Relaxed structures: amorphous Si84Y16 oxide

A learned potential made each cell by melting and quenching, and DFT then relaxed it at 0 K.

A cell of the glass, with its volume free (O67Si29Y6), relaxed in r2SCAN+rVV10:
102
Lattice="11.4432 0 0 0 11.4432 0 0 0 11.4432" pbc="T T T"
Si 5.873 7.806 0.199
O 0.41 8.805 0.216
O 11.09 11.425 0.219
O 6.106 0.152 0.269
O 1.862 4.454 0.329
Si 2.013 8.664 0.301
O 2.439 1.186 0.46
O 8.976 1.598 0.516
O 10.701 5.128 0.554
O 9.467 9.439 0.842
O 7.298 8.035 0.911
O 8.147 4.63 1.242
O 4.931 7.51 1.511
Si 9.509 5.398 1.618
Si 5.978 0.873 1.658
O 6.423 2.446 1.683
Si 8.614 8.386 1.709
O 2.397 8.089 1.75
Si 2.378 4.274 1.856
Si 2.99 1.237 1.967
O 9.398 6.977 1.989
O 3.392 5.504 2.131
O 4.478 0.703 2.281
Y 8.486 2.589 2.345
O 2.95 2.83 2.323
Si 3.591 7.121 2.297
O 1.938 0.194 2.68
O 7.112 0.221 2.713
O 1.05 4.445 2.758
O 9.936 4.506 2.971
O 8.295 9.21 3.087
O 11.008 2.238 3.519
O 9.562 0.094 3.58
Si 11.294 3.86 3.618
Si 8.12 10.748 3.571
O 3.568 7.459 3.889
O 1.539 9.177 4.048
Si 1.794 10.786 4.052
Si 10.677 0.915 4.446
O 8.274 2.512 4.452
Si 2.299 7.92 4.812
O 3.172 11.115 4.803
O 0.493 11.437 4.786
O 0.121 4.226 5.134
O 1.416 6.58 5.138
O 7.609 10.647 5.119
O 5.429 0.594 5.736
O 10.112 1.361 5.933
Si 8.78 2.404 5.937
Si 3.826 0.493 6.021
Si 1.035 5.245 6.02
O 3.123 1.922 6.182
O 2.737 8.561 6.209
Si 6.815 0.039 6.281
O 2.321 4.436 6.579
O 4.959 3.763 6.694
O 7.762 1.313 6.763
O 8.741 3.638 6.9
O 5.237 8.778 6.934
Si 3.465 3.327 7.011
O 11.392 5.625 7.16
Si 3.762 9.283 7.222
Y 7.236 8.244 7.294
O 3.668 10.915 7.265
O 9.539 9.136 7.435
O 7.036 10.56 7.592
Y 6.75 3.401 7.859
Y 9.268 11.269 8.037
O 6.67 6.336 8.056
O 1.572 6.934 8.535
O 3.261 2.906 8.597
O 5.638 1.631 8.702
Si 0.188 6.132 8.662
O 3.211 8.953 8.712
O 4.128 6.495 8.876
Si 9.599 8.492 8.949
O 10.452 7.136 9.143
Si 5.621 5.999 9.214
Si 2.912 7.458 9.231
O 8.053 8.388 9.327
O 5.639 4.413 9.391
O 10.105 1.404 9.561
Si 4.331 2.106 9.552
O 7.997 0.254 9.733
O 0.31 4.867 9.659
O 3.792 0.496 9.812
O 1.18 0.601 9.784
O 10.312 9.768 9.769
Y 5.915 10.871 9.759
O 7.798 2.941 9.992
Si 8.587 1.608 10.421
Si 11.357 1.222 10.617
O 5.412 8.923 10.625
Si 2.483 0.155 10.677
O 5.982 6.363 10.817
O 2.608 7.502 10.806
O 4.582 2.711 11.008
Si 0.371 4.288 11.157
O 0.09 2.69 11.252
O 2.577 10.11 11.286
Y 6.321 3.929 11.412
Si 10.693 9.885 11.374

A cell of the glass, with its volume free (O64Si29Y4), relaxed in r2SCAN+rVV10:
97
Lattice="11.162 0 0 0 11.162 0 0 0 11.162" pbc="T T T"
Si 3.713 2.704 0.032
Si 7.311 9.94 0.135
Y 6.394 4.048 0.16
Si 1.225 4.333 0.318
Si 9.911 2.445 0.389
O 8.683 9.11 0.42
O 5.072 2.301 0.69
O 9.826 6.705 0.894
O 2.48 3.434 0.952
O 5.21 7.645 1.274
Y 1.791 9.813 1.417
O 0.965 5.395 1.543
O 6.688 10.529 1.517
O 7.587 4.493 1.822
O 0.849 7.971 1.805
O 9.915 2.166 1.945
Si 11.085 6.699 1.908
O 0.617 0.319 1.964
O 5.042 4.757 2.139
O 4.191 10.586 2.648
Si 10.982 1.354 2.867
Si 6.499 4.908 2.903
Y 3.013 5.087 2.948
Si 5.418 7.492 2.882
Si 5.808 10.391 2.857
O 6.583 6.482 3.327
O 10.467 6.44 3.393
O 3.938 7.098 3.427
O 0.774 2.499 3.533
O 5.936 8.91 3.477
O 2.14 9.661 3.68
O 6.154 0.279 4.019
O 10.077 0.706 4.043
O 2.951 1.146 4.009
Si 3.244 10.761 4.016
O 6.592 4.047 4.26
Si 2.056 2.384 4.537
O 2.935 3.686 4.476
O 1.633 6.142 4.506
Si 0.092 6.485 4.799
Y 2.751 7.972 5.074
O 0.293 8.047 5.396
Si 9.423 0.399 5.469
Si 6.373 0.781 5.542
O 3.69 10.275 5.554
O 7.953 0.939 5.674
O 9.524 9.939 5.654
O 5.62 2.188 5.777
Si 6.216 3.702 5.77
O 10.485 5.628 5.915
O 1.504 1.908 5.986
O 4.265 7.279 6.298
Si 10.867 9.298 6.266
O 0.887 10.441 6.314
O 5.219 4.761 6.437
O 7.581 3.637 6.639
O 10.263 1.098 6.679
O 5.839 10.923 6.696
Si 0.68 0.835 6.843
Si 4.281 10.697 7.074
Si 4.842 6.141 7.225
Si 9.982 5.581 7.461
O 8.51 6.2 7.611
O 3.697 0.924 7.68
O 10.588 8.804 7.76
O 9.821 4.022 7.96
O 6.13 6.677 8.045
Si 8.271 3.533 8.067
O 3.917 9.565 8.148
O 3.619 5.695 8.234
O 2.571 3.262 8.281
O 1.189 0.981 8.367
O 11.104 6.325 8.373
Si 2.63 1.677 8.644
O 8.148 1.988 8.586
O 1.829 8.13 8.68
Si 0.247 7.861 8.798
Si 7.416 6.208 8.94
Si 3.033 4.554 9.143
O 7.475 4.502 9.173
Si 3.113 8.862 9.408
O 8.456 7.133 9.837
Si 8.471 1.335 10.016
O 4.079 7.703 10.034
O 1.801 5.015 10.132
O 2.972 1.613 10.236
O 4.169 3.985 10.2
O 7.59 0.046 10.313
O 10.82 8.249 10.252
O 10.033 1.172 10.495
O 6.28 6.238 10.469
O 6.291 8.974 10.51
O 2.623 9.803 10.588
Si 5.47 7.602 10.842
Si 9.403 7.797 10.932
O 8.306 2.644 11.08
O 11.018 3.552 11.157

A cell of the glass, with its volume free (O67Si29Y6), relaxed in r2SCAN+rVV10:
102
Lattice="11.2915 0 0 0 11.2915 0 0 0 11.2915" pbc="T T T"
O 6.579 7.783 0.119
O 7.848 10.01 0.078
O 0.803 6.894 0.171
O 9.864 1.549 0.265
Si 9.563 4.392 0.506
O 9.156 5.972 0.687
Si 8.416 1.821 0.833
O 11.051 4.098 1.067
O 2.131 1.664 1.221
O 8.485 3.432 1.25
Si 0.981 7.157 1.731
Si 7.76 10.345 1.664
Y 7.459 6.901 1.845
O 8.157 0.603 1.913
O 11.139 8.284 2.129
O 2.461 7.622 2.166
O 8.665 9.084 2.331
O 6.309 10.11 2.348
Si 0.126 4.407 2.619
O 0.724 5.885 2.714
Si 1.99 1.95 2.78
O 1.192 3.319 3.131
Si 10.081 8.856 3.177
O 1.11 0.703 3.279
O 7.289 5.168 3.284
O 4.038 9.199 3.345
O 10.011 4.428 3.414
O 3.441 1.989 3.509
Si 5.63 9.216 3.524
O 6.337 7.765 3.582
Si 3.041 7.935 3.651
O 10.449 10.304 3.711
Si 8.549 4.54 4.095
Si 0.033 0.204 4.33
O 9.781 7.811 4.367
O 3.847 6.814 4.453
O 1.733 8.498 4.497
O 7.756 0.499 4.631
O 10.314 1.398 4.71
O 8.248 3.066 4.675
O 5.801 9.991 4.981
Si 3.898 2.087 5.065
Si 8.792 1.652 5.184
Y 5.779 6.037 5.184
O 5.3 1.28 5.276
O 8.703 5.671 5.26
Si 6.41 0.14 5.438
O 4.167 3.693 5.433
O 0.868 10.885 5.579
Si 9.727 6.846 5.68
Si 1.431 9.337 5.834
O 11.165 6.167 6.029
O 2.772 1.639 6.082
O 1.825 4.488 6.607
O 6.634 4.587 6.614
O 0.155 8.687 6.614
O 6.365 7.63 6.727
O 2.763 9.651 6.669
O 8.702 1.467 6.782
Si 3.429 4.22 6.783
O 8.995 7.516 6.965
O 9.252 10.128 7.044
O 6.776 11.046 7.011
O 4.097 5.704 7.073
Si 0.918 5.713 7.161
Y 4.869 9.35 7.322
O 9.216 4.233 7.528
Si 8.339 0.083 7.593
Y 2.055 0.435 7.689
Si 7.628 4.536 7.837
O 1.895 6.833 7.816
Si 7.57 7.454 7.8
Si 10.565 9.451 7.784
O 3.705 3.35 8.135
Si 3.438 6.57 8.348
O 0.196 10.697 8.256
O 0.061 5.233 8.496
O 3.96 11.039 8.457
O 11.041 2.521 8.583
O 7.64 6.026 8.591
O 4.214 7.892 8.647
Si 10.324 3.913 8.657
O 7.389 3.404 8.977
O 7.401 8.606 8.964
O 8.616 0.302 9.122
O 5.799 1.33 9.115
O 10.324 8.51 9.07
O 3.426 5.517 9.594
Si 4.866 0.156 9.72
Si 3.792 3.946 9.674
Y 10.653 0.781 9.795
Si 6.406 2.581 9.923
O 1.629 0.866 9.954
Y 10.513 6.735 10.15
O 5.623 10.06 10.081
O 9.749 4.354 10.155
O 5.241 3.65 10.326
Si 6.847 9.05 10.463
O 2.719 3.161 10.56
O 4.039 0.796 10.955
Si 2.608 1.594 10.992
O 7.088 1.886 11.204
